Relaxed structures from a DFT study of an O vacancy near the interface of amorphous SiO2 on amorphous InGaZnO4

They can include metastable forms and reference structures, such as a clean host or a free molecule. Learned potentials proposed many of the starting structures, and made any amorphous part.

A reaction's end (Ga20HIn20O149Si35Zn20, charge +1), relaxed in r2SCAN:
245
Lattice="11 0 0 0 11 0 0 0 26.3236" pbc="T T T"
Si 9.309 10.074 0.101
O 4.745 10.282 0.083
O 7.617 9.963 0.179
O 6.704 1.888 0.291
O 9.746 0.556 0.393
O 4.643 3.758 0.509
O 1.57 7.46 0.495
Zn 8.834 2.16 0.582
Zn 0.465 5.78 0.584
Ga 6.278 0.17 0.714
O 2.182 2.507 0.715
O 2.083 10.421 0.8
In 5.432 5.776 0.928
O 9.561 6.032 0.975
O 6.678 7.44 1.165
O 10.011 9.05 1.175
In 8.669 7.567 1.927
Ga 0.94 8.732 1.885
Zn 3.01 3.885 1.97
In 1.904 1.009 2.192
O 9.05 3.24 2.163
O 1.076 4.739 2.192
O 6.081 10.818 2.484
O 4.323 5.397 2.672
Zn 4.645 9.394 2.695
O 2.721 8.461 2.821
Ga 10.693 3.624 2.854
O 10.962 7.484 3.075
O 0.747 10.253 3.139
O 6.024 2.862 3.154
O 0.452 2.025 3.308
O 3.527 10.938 3.308
O 3.155 2.545 3.432
Zn 7.878 2.496 3.47
Zn 3.685 6.998 3.729
O 8.182 8.565 3.687
Ga 5.581 4.526 3.795
O 7.041 5.649 3.917
Zn 0.822 5.922 3.897
Zn 7.422 10.308 3.866
In 5.048 1.223 3.993
Ga 2.266 9.848 4.141
O 8.572 0.846 4.244
O 5.153 8.231 4.241
O 10.374 4.545 4.493
In 10.662 0.63 4.661
In 9.989 8.203 4.794
O 2.438 6.162 4.934
Zn 6.851 7.423 4.875
Ga 2.582 2.238 5.169
O 6.169 10.902 5.273
O 1.775 0.588 5.384
In 8.423 4.961 5.385
O 4.79 4.613 5.456
O 7.303 3.177 5.585
O 2.682 9.035 5.705
O 10.607 9.862 5.776
O 4.289 1.921 5.908
O 8.622 6.981 5.869
Zn 5.039 9.328 5.955
O 0.221 7.029 6.111
O 10.127 1.889 6.31
O 1.888 3.587 6.265
Zn 10.895 3.68 6.32
Ga 3.177 5.007 6.287
In 7.94 1.262 6.36
Ga 1.926 7.551 6.513
Ga 5.657 3.531 6.738
O 6.224 7.952 6.931
In 2.013 10.518 7.239
O 9.473 4.791 7.299
O 3.052 6.418 7.449
Ga 10.018 6.653 7.504
O 8.186 10.523 7.47
Ga 4.535 0.99 7.642
O 6.16 1.851 7.628
Zn 10.056 9.854 7.647
O 4.275 10.168 7.57
O 6.607 4.929 7.68
O 4.023 3.928 7.907
Ga 7.529 8.847 7.865
O 2.779 1.283 8.193
O 1.612 8.65 8.187
Zn 10.391 1.688 8.332
O 9.227 8.149 8.298
Zn 5.669 6.631 8.362
O 0.344 0.023 8.459
O 8.515 2.233 8.47
Ga 2.426 3.048 8.463
Ga 7.989 4.043 8.598
O 0.591 3.272 8.754
O 0.373 6.191 8.787
Ga 6.855 1.475 9.428
In 2.302 6.982 9.403
O 4.37 7.655 9.515
O 6.848 9.105 9.578
O 5.068 0.731 9.711
Ga 10.797 4.697 9.653
In 4.767 9.64 9.71
Zn 4.871 4.141 9.826
O 6.649 3.311 9.942
O 8.96 4.908 9.939
Zn 0.974 9.672 9.967
O 3.171 3.051 10.258
O 6.281 6.117 10.437
O 3.495 5.585 10.586
In 8.4 9.605 10.847
O 2.875 10.148 10.773
O 10.344 10.329 10.832
O 7.712 0.712 10.893
In 3.222 1.15 11.008
O 1.417 8.03 11.107
Ga 7.938 5.874 11.204
O 0.564 4.995 11.316
Ga 4.782 6.763 11.327
O 9.815 2.541 11.414
Zn 2.388 4.288 11.518
O 8.982 7.326 11.641
Ga 10.614 0.907 11.776
In 7.776 2.724 11.789
O 1.318 1.588 11.974
O 4.74 8.505 12.111
In 0.15 6.925 12.33
O 5.76 2.526 12.402
Zn 10.627 3.842 12.606
O 7.634 4.692 12.594
In 2.688 8.962 12.751
O 7.56 9.475 12.761
O 3.651 1.155 13.117
O 4.579 5.733 13.094
O 9.96 0.085 13.364
O 2.199 6.886 13.429
Zn 7.939 0.254 13.499
O 2.461 4.178 13.456
Zn 8.51 7.927 13.526
Ga 5.767 9.239 13.54
Si 5.163 1.572 13.605
O 10.258 5.506 13.62
O 5.977 0.159 13.724
O 10.406 8.41 13.675
In 5.991 4.259 13.896
Si 3.124 5.63 13.898
O 1.375 10.166 13.863
In 1.932 2.065 13.985
O 8.265 2.112 13.972
Si 10.809 9.906 14.141
O 10.911 2.715 14.172
O 6.663 7.83 14.452
O 4.106 9.339 14.583
O 5.173 2.577 14.849
Si 9.49 2.559 14.954
Si 9.762 5.457 15.154
O 8.668 6.657 15.378
O 9.08 4.036 15.503
O 3.423 5.592 15.497
O 6.341 5.345 15.552
Si 7.027 6.76 15.631
O 10.209 10.035 15.67
O 2.242 2.061 15.998
O 0.038 5.672 16.111
Si 4.089 9.803 16.138
O 9.75 1.577 16.215
O 5.263 10.891 16.412
O 7.812 10.948 16.596
Si 9.437 0.053 16.654
O 2.728 10.527 16.673
Si 3.558 5.154 17.041
O 6.726 7.401 17.087
O 4.354 8.573 17.134
Si 2.366 1.022 17.159
O 4.301 3.728 17.246
Si 6.455 0.337 17.387
Si 0.523 5.506 17.625
O 2.066 5.016 17.667
O 6.246 1.915 17.799
O 4.457 6.166 17.935
Si 5.323 7.524 17.88
O 1.198 1.03 18.246
O 9.92 10.747 18.162
O 3.69 1.468 18.299
Si 4.951 2.744 18.311
O 0.432 6.981 18.294
O 10.562 4.484 18.445
O 6.405 10.56 18.804
H 3.723 0.829 19.038
Si 10.848 0.702 19.075
O 9.982 2.04 19.335
O 5.763 8.054 19.358
O 2.515 8.095 19.547
Si 10.313 3.561 19.75
Si 1.076 7.354 19.712
Si 5.833 9.574 19.935
O 4.265 9.945 20.25
O 3.118 3.973 20.422
O 0.28 10.994 20.448
Si 4.72 3.794 20.495
O 1.323 5.994 20.538
O 0.108 8.36 20.525
O 0.659 3.469 20.63
O 9.122 4.146 20.696
O 5.301 5.3 20.726
Si 3.279 8.772 20.811
Si 1.757 4.542 21.072
Si 0.575 9.685 21.343
O 6.638 9.748 21.302
O 4.052 7.598 21.628
O 2.155 9.524 21.696
O 5.096 2.879 21.776
Si 5.02 6.335 21.96
Si 8.846 3.955 22.285
O 6.469 6.894 22.36
O 7.593 2.97 22.507
O 1.882 4.682 22.666
O 10.798 9.807 22.726
O 8.868 8.014 22.83
Si 6.719 10.332 22.829
O 6.053 0.804 22.922
Si 6.137 2.405 22.934
O 10.194 3.425 22.993
O 8.525 5.382 23.036
O 8.304 10.573 23.104
O 4.354 5.467 23.181
Si 7.821 6.855 23.211
Si 9.405 9.441 23.42
Si 2.921 5.024 23.846
O 6.058 9.316 23.865
O 5.742 2.957 24.409
Si 10.591 3.432 24.574
O 2.976 3.664 24.738
O 2.424 6.333 24.673
O 0.747 2.331 24.818
O 7.541 6.904 24.814
O 9.671 9.379 24.999
O 3.001 0.901 25.122
O 2.851 9.065 25.07
O 10.934 4.922 25.165
O 9.147 3.171 25.306
Si 2.259 2.351 25.421
In 8.716 5.269 25.621
Si 2.777 7.549 25.694
In 6.189 8.433 25.679
Si 3.152 10.454 25.9
Si 5.934 3.222 26.006
O 4.326 7.257 26.19
O 6.884 4.539 26.262

A reaction's end (Ga20HIn20O149Si35Zn20, charge +1), relaxed in r2SCAN:
245
Lattice="11 0 0 0 11 0 0 0 26.3236" pbc="T T T"
O 4.765 10.259 0.038
O 7.618 9.93 0.146
Si 9.312 10.034 0.075
O 9.746 0.528 0.306
O 6.715 1.859 0.289
O 4.651 3.731 0.504
O 1.556 7.446 0.492
Zn 8.848 2.129 0.567
Zn 0.449 5.766 0.593
Ga 6.29 0.137 0.706
O 2.183 2.489 0.73
O 2.111 10.411 0.804
In 5.429 5.754 0.922
O 9.543 6.039 0.939
O 6.668 7.423 1.136
O 10.003 9.047 1.189
In 8.651 7.559 1.917
Ga 0.933 8.706 1.899
Zn 2.999 3.874 1.988
O 9.051 3.212 2.145
In 1.914 0.987 2.205
O 1.064 4.723 2.192
O 6.08 10.789 2.473
O 4.316 5.375 2.664
Zn 4.651 9.37 2.719
O 2.715 8.439 2.825
Ga 10.688 3.6 2.853
O 6.017 2.843 3.148
O 10.95 7.457 3.071
O 0.75 10.233 3.137
O 0.44 1.997 3.296
O 3.532 10.915 3.317
O 3.146 2.526 3.441
Zn 7.874 2.481 3.459
Zn 3.679 6.974 3.732
O 8.172 8.552 3.678
Ga 5.578 4.507 3.793
O 7.036 5.633 3.905
Zn 0.808 5.901 3.914
Zn 7.419 10.296 3.871
In 5.046 1.208 4
Ga 2.264 9.829 4.147
O 8.568 0.836 4.243
O 5.147 8.203 4.251
O 10.364 4.521 4.489
In 10.658 0.617 4.667
In 9.977 8.187 4.787
O 2.431 6.143 4.935
Zn 6.846 7.407 4.88
Ga 2.582 2.226 5.184
O 6.158 10.881 5.269
O 1.773 0.575 5.384
In 8.414 4.948 5.382
O 4.783 4.601 5.451
O 7.294 3.165 5.576
O 2.693 9.021 5.709
O 10.616 9.841 5.763
O 4.289 1.912 5.912
O 8.611 6.968 5.857
Zn 5.029 9.315 5.97
O 0.214 7.011 6.101
O 10.123 1.877 6.313
O 1.881 3.58 6.269
Zn 10.889 3.669 6.331
Ga 3.175 5 6.295
In 7.94 1.261 6.366
Ga 1.916 7.544 6.516
Ga 5.652 3.527 6.739
O 6.221 7.951 6.941
In 2.018 10.51 7.244
O 9.467 4.784 7.29
O 8.202 10.511 7.445
O 3.051 6.418 7.45
Ga 10.017 6.64 7.505
O 6.157 1.848 7.629
Zn 10.067 9.832 7.637
O 4.269 10.169 7.584
Ga 4.527 0.992 7.659
O 6.605 4.931 7.665
O 4.015 3.925 7.904
Ga 7.528 8.851 7.87
O 2.767 1.288 8.185
O 1.592 8.642 8.173
Zn 10.38 1.678 8.341
O 9.223 8.137 8.287
Zn 5.666 6.639 8.373
O 0.341 0.015 8.452
O 8.507 2.24 8.472
Ga 2.412 3.049 8.464
Ga 7.982 4.052 8.596
O 0.576 3.268 8.759
O 0.376 6.176 8.779
Ga 6.839 1.497 9.436
In 2.292 6.992 9.405
O 4.357 7.675 9.522
O 6.851 9.14 9.579
O 5.052 0.751 9.716
Ga 10.789 4.695 9.665
In 4.765 9.657 9.736
Zn 4.853 4.15 9.833
O 6.637 3.334 9.937
O 8.951 4.934 9.927
Zn 0.961 9.695 9.979
O 3.154 3.063 10.256
O 6.277 6.147 10.425
O 3.492 5.595 10.587
O 2.864 10.173 10.78
O 10.336 10.379 10.831
O 7.699 0.746 10.899
In 8.394 9.65 10.857
In 3.204 1.173 11.034
O 1.404 8.052 11.094
Ga 7.934 5.904 11.195
O 0.551 5.018 11.325
Ga 4.777 6.785 11.327
O 9.803 2.583 11.413
Zn 2.375 4.3 11.524
O 8.976 7.355 11.636
Ga 10.609 0.954 11.787
In 7.763 2.754 11.795
O 1.309 1.638 11.994
O 4.744 8.535 12.11
In 0.141 6.954 12.329
O 5.742 2.571 12.399
Zn 10.606 3.883 12.623
O 7.628 4.726 12.587
In 2.692 8.99 12.756
O 7.554 9.513 12.763
O 3.638 1.193 13.13
O 4.577 5.772 13.089
O 9.948 0.121 13.363
O 2.192 6.922 13.413
Zn 7.932 0.287 13.515
O 2.456 4.216 13.459
Zn 8.504 7.962 13.522
Si 5.152 1.612 13.604
O 10.242 5.552 13.642
Ga 5.761 9.277 13.553
O 5.969 0.201 13.702
O 10.397 8.443 13.66
O 1.369 10.197 13.832
In 5.99 4.297 13.902
Si 3.119 5.67 13.888
In 1.918 2.097 14.024
O 8.246 2.151 13.98
Si 10.808 9.938 14.125
O 10.885 2.748 14.171
O 6.687 7.877 14.46
O 4.102 9.384 14.589
O 5.167 2.615 14.849
Si 9.472 2.593 14.964
Si 9.759 5.491 15.181
O 8.678 6.696 15.44
O 9.071 4.07 15.523
O 6.344 5.4 15.542
O 3.41 5.663 15.487
Si 7.03 6.811 15.651
O 10.228 10.058 15.656
O 2.179 2.164 16.021
O 0.056 5.67 16.126
Si 4.08 9.897 16.139
O 9.732 1.603 16.218
O 5.313 10.926 16.374
Si 9.463 0.068 16.65
O 2.75 10.672 16.647
O 7.845 10.92 16.625
Si 3.6 5.202 17.017
O 6.68 7.454 17.094
Si 2.464 1.172 17.223
O 4.515 3.893 17.203
O 4.327 8.679 17.157
Si 6.478 0.342 17.389
Si 0.588 5.473 17.617
O 2.115 4.918 17.652
O 6.316 1.933 17.759
O 4.369 6.283 17.943
Si 5.278 7.61 17.887
O 9.998 10.756 18.138
O 3.699 1.665 18.226
Si 4.953 2.707 18.174
O 1.245 1.15 18.301
O 0.578 6.953 18.291
O 10.597 4.491 18.466
O 6.394 10.575 18.809
Si 10.906 0.707 19.067
O 9.989 2.02 19.367
O 5.733 8.09 19.378
O 2.612 8.153 19.601
Si 10.288 3.55 19.738
Si 1.209 7.357 19.701
H 2.713 2.891 19.818
Si 5.859 9.605 19.968
O 3.05 3.63 20.366
Si 4.822 3.695 20.415
O 0.3 10.946 20.429
O 1.546 5.964 20.482
O 0.19 8.282 20.545
O 4.345 9.965 20.45
O 0.636 3.482 20.646
O 9.116 4.139 20.703
O 4.955 5.283 20.718
Si 3.323 8.811 20.915
Si 1.745 4.519 21.087
Si 0.588 9.651 21.344
O 6.767 9.751 21.281
O 5.159 2.889 21.769
O 4.022 7.599 21.756
O 2.152 9.53 21.764
Si 4.965 6.312 21.995
O 6.492 6.756 22.227
Si 8.868 3.928 22.298
O 7.636 2.919 22.523
O 2.032 4.633 22.632
O 10.762 9.764 22.699
O 8.829 7.983 22.809
Si 6.737 10.299 22.821
O 6.059 0.77 22.92
Si 6.173 2.368 22.944
O 10.235 3.423 22.988
O 8.541 5.351 23.051
Si 7.787 6.812 23.171
O 8.3 10.548 23.194
O 4.425 5.465 23.291
Si 9.393 9.389 23.428
O 6.041 9.242 23.797
Si 2.976 5.011 23.896
O 5.761 2.93 24.407
Si 10.601 3.418 24.584
O 2.403 6.32 24.662
O 0.755 2.316 24.824
O 2.98 3.649 24.767
O 7.462 6.858 24.763
O 9.689 9.278 25.002
O 3.008 0.889 25.122
O 2.843 9.049 25.066
O 10.945 4.908 25.163
O 9.149 3.159 25.292
Si 2.262 2.329 25.441
In 8.702 5.261 25.593
Si 2.762 7.536 25.693
In 6.161 8.416 25.65
Si 3.161 10.437 25.893
Si 5.946 3.195 26.011
O 4.308 7.228 26.182
O 6.893 4.512 26.269

A reaction's end (Ga20HIn20O149Si35Zn20, charge +1), relaxed in r2SCAN:
245
Lattice="11 0 0 0 11 0 0 0 26.3236" pbc="T T T"
O 6.922 4.551 0.015
Si 9.346 10.094 0.126
O 4.78 10.294 0.071
O 7.655 9.978 0.205
O 6.762 1.896 0.417
O 9.806 0.561 0.465
O 1.574 7.493 0.514
Zn 8.877 2.158 0.583
O 4.684 3.751 0.569
Zn 0.479 5.805 0.597
Ga 6.306 0.164 0.739
O 2.198 2.525 0.743
O 2.128 10.444 0.815
In 5.424 5.805 0.912
O 9.572 6.037 1.009
O 6.656 7.482 1.149
O 10.028 9.046 1.191
In 8.643 7.585 1.897
Ga 0.938 8.736 1.898
Zn 3.028 3.897 1.98
In 1.912 1.016 2.198
O 9.086 3.236 2.171
O 1.09 4.746 2.203
O 6.064 10.805 2.505
O 4.325 5.419 2.672
Zn 4.625 9.398 2.692
O 2.733 8.474 2.831
Ga 10.721 3.622 2.864
O 10.988 7.494 3.092
O 0.75 10.266 3.143
O 6.031 2.856 3.179
O 3.52 10.95 3.344
O 0.494 2.039 3.365
Zn 7.883 2.472 3.422
O 3.178 2.562 3.455
Zn 3.688 7.007 3.735
O 8.173 8.558 3.678
Ga 5.571 4.525 3.784
O 7.033 5.642 3.903
Zn 0.821 5.923 3.896
Zn 7.415 10.298 3.865
In 5.045 1.226 4.014
O 8.566 0.84 4.227
Ga 2.259 9.85 4.153
O 5.153 8.243 4.259
O 10.384 4.533 4.503
In 10.649 0.622 4.666
In 9.973 8.187 4.785
O 2.437 6.155 4.929
Zn 6.847 7.416 4.863
Ga 2.559 2.229 5.164
In 8.424 4.935 5.342
O 6.184 10.918 5.296
O 1.756 0.584 5.42
O 4.787 4.609 5.453
O 7.284 3.171 5.619
O 2.669 9.026 5.711
O 10.575 9.85 5.77
O 4.262 1.91 5.935
O 8.606 6.953 5.85
Zn 5.037 9.332 5.965
O 0.202 7.003 6.096
In 7.897 1.235 6.349
O 10.08 1.872 6.319
O 1.873 3.57 6.288
Zn 10.869 3.659 6.331
Ga 3.169 4.998 6.273
Ga 1.904 7.535 6.494
Ga 5.644 3.515 6.731
O 6.224 7.96 6.934
O 9.428 4.766 7.279
In 2.011 10.501 7.256
O 3.041 6.41 7.433
Ga 9.989 6.623 7.482
O 8.179 10.526 7.499
Zn 10.046 9.829 7.644
O 4.257 10.174 7.574
Ga 4.517 0.994 7.664
O 6.142 1.854 7.656
O 6.551 4.893 7.74
O 3.995 3.917 7.891
Ga 7.524 8.846 7.883
O 1.564 8.628 8.164
O 2.761 1.275 8.273
Zn 10.346 1.662 8.324
Zn 5.64 6.628 8.316
O 9.212 8.121 8.282
Ga 2.378 3.065 8.423
O 0.33 0.013 8.457
O 8.478 2.225 8.525
Ga 7.972 4.032 8.598
O 0.542 3.251 8.732
O 0.359 6.155 8.756
In 2.268 6.968 9.372
Ga 6.836 1.479 9.461
O 4.34 7.663 9.454
O 6.83 9.106 9.593
O 5.046 0.728 9.725
Ga 10.785 4.678 9.652
In 4.759 9.639 9.73
Zn 4.828 4.151 9.773
O 8.949 4.943 9.893
Zn 0.894 9.641 9.946
O 6.583 3.287 10.046
O 3.106 3.09 10.241
O 6.278 6.145 10.403
O 3.482 5.596 10.56
O 2.818 10.115 10.708
In 3.073 1.138 10.821
O 10.232 10.308 10.761
In 8.32 9.573 10.926
O 7.632 0.719 10.98
Ga 7.947 5.92 11.129
O 1.374 8.015 11.072
Ga 4.763 6.816 11.229
O 0.552 4.984 11.31
O 9.722 2.578 11.391
Zn 2.414 4.302 11.576
O 8.959 7.364 11.643
Ga 10.441 0.902 11.669
O 1.184 1.494 11.822
In 7.702 2.707 11.875
O 4.776 8.569 11.985
In 0.155 6.907 12.335
O 7.672 4.741 12.526
Zn 10.638 3.833 12.602
In 2.69 8.965 12.659
O 5.704 2.704 12.833
O 3.567 1.154 12.936
O 7.554 9.455 12.878
O 4.538 5.916 13.05
O 9.896 0.066 13.323
O 2.152 6.977 13.436
O 2.493 4.277 13.474
Ga 5.749 9.162 13.52
O 5.882 0.14 13.648
Zn 7.876 0.233 13.644
O 10.266 5.512 13.637
Zn 8.522 7.876 13.57
Si 4.982 1.478 13.653
In 5.987 4.567 13.715
O 10.422 8.415 13.657
O 1.347 10.257 13.717
In 1.672 1.547 13.875
Si 3.092 5.727 13.908
O 8.179 2.112 14.006
O 10.825 2.642 14.091
Si 10.797 9.919 14.087
O 6.615 7.683 14.402
O 4.065 9.171 14.463
Si 9.447 2.549 14.951
O 4.675 2.083 15.117
Si 9.8 5.46 15.183
O 8.67 6.647 15.39
O 9.122 4.037 15.514
O 6.406 5.231 15.532
O 3.499 5.729 15.486
Si 7.023 6.696 15.641
O 10.382 10.068 15.654
O 1.766 1.704 15.853
O 0.058 5.72 16.141
Si 4.03 9.543 16.059
O 9.642 1.547 16.197
O 5.37 10.425 16.296
O 7.896 10.658 16.423
O 2.667 10.294 16.456
Si 9.482 10.998 16.62
Si 4.799 2.243 16.735
Si 2.321 0.788 17.027
O 4.487 3.771 17.02
Si 3.637 5.129 17
O 4.211 8.296 17.042
O 6.677 7.332 17.075
Si 6.523 0.087 17.202
O 6.28 1.698 17.157
O 3.739 1.367 17.572
O 2.134 4.902 17.565
Si 0.637 5.52 17.628
Si 5.28 7.447 17.907
O 4.498 6.045 18.031
O 9.896 10.757 18.149
O 1.316 0.747 18.28
O 0.692 7.005 18.277
O 10.653 4.566 18.493
O 6.514 10.573 18.729
Si 10.906 0.656 19.051
O 10.156 2.074 19.236
O 5.75 8.117 19.309
H 5.602 3.392 19.546
O 2.699 8.137 19.633
Si 1.277 7.364 19.731
Si 10.424 3.573 19.752
Si 5.909 9.637 19.902
O 3.231 3.889 20.345
O 4.393 10.03 20.326
O 1.519 5.979 20.51
O 0.265 8.332 20.544
O 0.158 10.974 20.478
O 0.745 3.495 20.667
Si 4.816 3.928 20.652
O 9.195 4.101 20.692
O 5.165 5.498 20.891
Si 3.381 8.908 20.895
Si 1.918 4.514 21.037
O 6.775 9.779 21.248
Si 0.625 9.704 21.347
O 2.211 9.691 21.681
O 4.093 7.791 21.847
O 5.073 3.086 22.018
Si 5.027 6.502 22.14
Si 8.902 3.972 22.28
O 6.527 6.993 22.43
O 7.638 3.013 22.543
O 2.088 4.682 22.631
O 6.123 0.851 22.843
O 10.887 9.777 22.759
Si 6.804 10.382 22.776
O 8.943 8.041 22.866
Si 6.186 2.449 22.993
O 10.247 3.455 23.009
O 8.579 5.413 23.013
O 8.388 10.614 23.089
Si 7.896 6.884 23.235
O 4.445 5.641 23.414
Si 9.474 9.475 23.432
O 6.137 9.397 23.849
Si 2.985 5.077 23.9
O 5.842 2.893 24.518
Si 10.621 3.447 24.588
O 2.361 6.359 24.699
O 0.787 2.359 24.839
O 3.011 3.722 24.809
O 7.61 6.918 24.843
O 9.718 9.434 25.018
O 3.041 0.939 25.146
O 2.856 9.097 25.075
O 10.942 4.936 25.195
O 9.174 3.169 25.313
Si 2.296 2.387 25.445
In 8.742 5.266 25.643
In 6.21 8.461 25.637
Si 2.767 7.58 25.694
Si 3.181 10.482 25.902
Si 5.992 3.216 26.096
O 4.322 7.279 26.173

A reaction's end (Ga20HIn20O149Si35Zn20, charge +1), relaxed in r2SCAN:
245
Lattice="11 0 0 0 11 0 0 0 26.3236" pbc="T T T"
O 4.767 10.272 0.049
Si 9.307 10.039 0.068
O 7.614 9.945 0.16
O 9.752 0.532 0.282
O 6.72 1.871 0.294
O 4.657 3.748 0.498
O 1.576 7.447 0.487
Zn 8.862 2.135 0.562
Zn 0.465 5.771 0.592
Ga 6.287 0.154 0.716
O 2.208 2.497 0.717
O 2.11 10.416 0.799
In 5.447 5.764 0.933
O 9.56 6.043 0.945
O 6.697 7.426 1.136
O 10.014 9.056 1.175
In 8.675 7.565 1.925
Ga 0.945 8.717 1.892
Zn 3.01 3.88 1.982
O 9.057 3.213 2.144
In 1.92 0.998 2.197
O 1.072 4.727 2.193
O 6.081 10.799 2.482
O 4.323 5.383 2.667
Zn 4.649 9.381 2.719
O 2.719 8.449 2.825
Ga 10.692 3.607 2.853
O 6.019 2.848 3.149
O 10.954 7.468 3.068
O 0.753 10.242 3.133
O 0.446 2.003 3.292
O 3.532 10.925 3.317
O 3.15 2.534 3.439
Zn 7.876 2.486 3.456
Zn 3.681 6.983 3.733
O 8.18 8.559 3.68
Ga 5.58 4.511 3.798
O 7.038 5.636 3.907
Zn 0.812 5.908 3.908
Zn 7.422 10.3 3.874
In 5.049 1.214 4.005
Ga 2.263 9.84 4.149
O 8.571 0.841 4.241
O 5.151 8.211 4.248
O 10.367 4.528 4.487
In 10.662 0.622 4.662
In 9.983 8.19 4.793
O 2.433 6.149 4.932
Zn 6.85 7.412 4.877
Ga 2.583 2.23 5.18
O 6.162 10.887 5.273
O 1.775 0.578 5.384
In 8.417 4.951 5.384
O 4.785 4.604 5.456
O 7.295 3.169 5.577
O 2.689 9.024 5.708
O 10.62 9.847 5.764
O 4.288 1.914 5.914
O 8.614 6.971 5.856
Zn 5.034 9.319 5.97
O 0.217 7.013 6.106
O 10.127 1.882 6.309
O 1.882 3.583 6.263
Zn 10.892 3.674 6.33
Ga 3.172 5.001 6.291
In 7.943 1.265 6.365
Ga 1.918 7.547 6.519
Ga 5.653 3.528 6.744
O 6.225 7.952 6.937
In 2.018 10.512 7.246
O 9.471 4.787 7.291
O 3.045 6.413 7.45
O 8.201 10.514 7.446
Ga 10.023 6.64 7.51
O 6.157 1.848 7.627
Zn 10.066 9.838 7.637
O 4.268 10.168 7.581
Ga 4.528 0.99 7.661
O 6.609 4.93 7.67
O 4.018 3.926 7.911
Ga 7.531 8.85 7.869
O 2.768 1.289 8.193
O 1.598 8.643 8.181
Zn 10.384 1.682 8.339
O 9.228 8.139 8.286
Zn 5.673 6.633 8.369
O 0.341 0.017 8.454
O 8.51 2.24 8.465
Ga 2.418 3.051 8.476
Ga 7.988 4.05 8.6
O 0.582 3.27 8.758
O 0.378 6.178 8.789
Ga 6.84 1.493 9.429
In 2.301 6.984 9.408
O 4.366 7.661 9.51
O 6.854 9.13 9.579
O 5.054 0.743 9.713
Ga 10.799 4.693 9.672
In 4.768 9.645 9.735
Zn 4.859 4.146 9.84
O 6.642 3.327 9.94
O 8.96 4.925 9.933
Zn 0.964 9.684 9.978
O 3.157 3.065 10.27
O 6.286 6.134 10.432
O 3.498 5.592 10.603
O 2.864 10.164 10.774
O 10.341 10.365 10.834
O 7.699 0.737 10.885
In 8.394 9.651 10.856
In 3.203 1.165 11.025
O 1.414 8.039 11.103
Ga 7.941 5.89 11.204
O 0.566 5.006 11.333
Ga 4.787 6.775 11.329
O 9.801 2.568 11.41
Zn 2.394 4.298 11.558
O 8.985 7.341 11.638
Ga 10.608 0.941 11.79
In 7.763 2.733 11.799
O 1.308 1.63 11.988
O 4.755 8.531 12.08
In 0.153 6.942 12.339
O 5.742 2.557 12.404
Zn 10.603 3.87 12.617
O 7.632 4.708 12.593
In 2.693 8.98 12.748
O 7.563 9.51 12.767
O 3.637 1.178 13.122
O 4.59 5.768 13.111
O 9.944 0.11 13.367
O 2.204 6.915 13.439
O 2.477 4.214 13.498
Zn 8.514 7.953 13.513
Ga 5.768 9.259 13.528
Zn 7.931 0.273 13.561
Si 5.148 1.595 13.604
O 10.246 5.539 13.637
O 5.963 0.182 13.708
O 10.404 8.433 13.668
O 1.366 10.195 13.821
In 5.996 4.275 13.912
Si 3.138 5.67 13.922
In 1.909 2.071 14.018
O 8.24 2.145 13.984
Si 10.809 9.931 14.131
O 10.879 2.737 14.165
O 6.683 7.839 14.424
O 4.098 9.33 14.544
O 5.165 2.594 14.855
Si 9.471 2.585 14.966
Si 9.767 5.481 15.176
O 8.682 6.685 15.428
O 9.074 4.064 15.521
O 3.454 5.683 15.53
O 6.35 5.378 15.559
Si 7.036 6.791 15.624
O 10.226 10.054 15.662
O 2.139 2.097 16.01
O 0.061 5.67 16.119
Si 4.043 9.819 16.099
O 9.723 1.591 16.217
O 5.289 10.814 16.374
O 7.811 10.926 16.55
Si 9.432 0.058 16.642
O 2.701 10.577 16.57
Si 3.591 5.177 17.051
O 6.684 7.466 17.058
O 4.256 8.555 17.09
Si 2.412 1.067 17.186
O 4.437 3.83 17.24
Si 6.452 0.308 17.356
Si 0.554 5.485 17.629
O 6.249 1.885 17.747
O 2.104 4.998 17.677
Si 5.288 7.599 17.848
O 4.46 6.199 18.041
O 3.68 1.495 18.145
O 1.181 0.996 18.229
Si 4.851 2.602 18.179
O 9.885 10.736 18.153
O 0.48 6.955 18.313
O 10.575 4.474 18.443
O 6.431 10.526 18.775
Si 10.848 0.675 19.05
O 9.975 2.016 19.328
O 5.719 8.071 19.349
H 4.886 5.777 19.649
O 2.542 8.133 19.562
Si 10.292 3.536 19.729
Si 1.133 7.333 19.723
Si 5.839 9.6 19.936
O 4.306 9.965 20.343
Si 4.657 3.574 20.408
O 0.222 10.942 20.434
O 3.08 3.803 20.524
O 5.082 5.343 20.534
O 1.476 5.963 20.509
O 0.611 3.472 20.645
O 0.14 8.286 20.566
O 9.099 4.117 20.687
Si 3.271 8.836 20.833
Si 1.739 4.493 21.098
Si 0.549 9.659 21.342
O 6.697 9.735 21.28
O 4.018 7.622 21.654
O 2.131 9.551 21.718
O 5.24 2.992 21.779
Si 4.944 6.357 21.954
O 6.461 6.747 22.242
Si 8.882 3.916 22.284
O 7.685 2.878 22.555
O 1.821 4.671 22.691
O 10.756 9.76 22.721
O 8.8 7.986 22.787
Si 6.707 10.308 22.813
O 6.033 0.786 22.893
Si 6.202 2.382 22.948
O 10.242 3.432 22.991
O 8.524 5.344 23.022
O 4.317 5.399 23.088
Si 7.784 6.801 23.166
O 8.278 10.548 23.156
Si 9.368 9.39 23.415
Si 2.895 4.998 23.839
O 6.027 9.257 23.807
O 5.783 2.944 24.409
Si 10.617 3.437 24.578
O 2.995 3.645 24.727
O 2.465 6.329 24.655
O 0.762 2.328 24.83
O 7.46 6.853 24.756
O 9.639 9.269 24.992
O 3.014 0.891 25.113
O 2.86 9.053 25.066
O 10.96 4.927 25.163
O 9.169 3.179 25.301
Si 2.275 2.336 25.426
In 8.715 5.269 25.602
Si 2.788 7.541 25.695
In 6.18 8.43 25.661
Si 3.167 10.444 25.892
Si 5.956 3.208 26.014
O 4.334 7.246 26.194
O 6.905 4.522 26.278
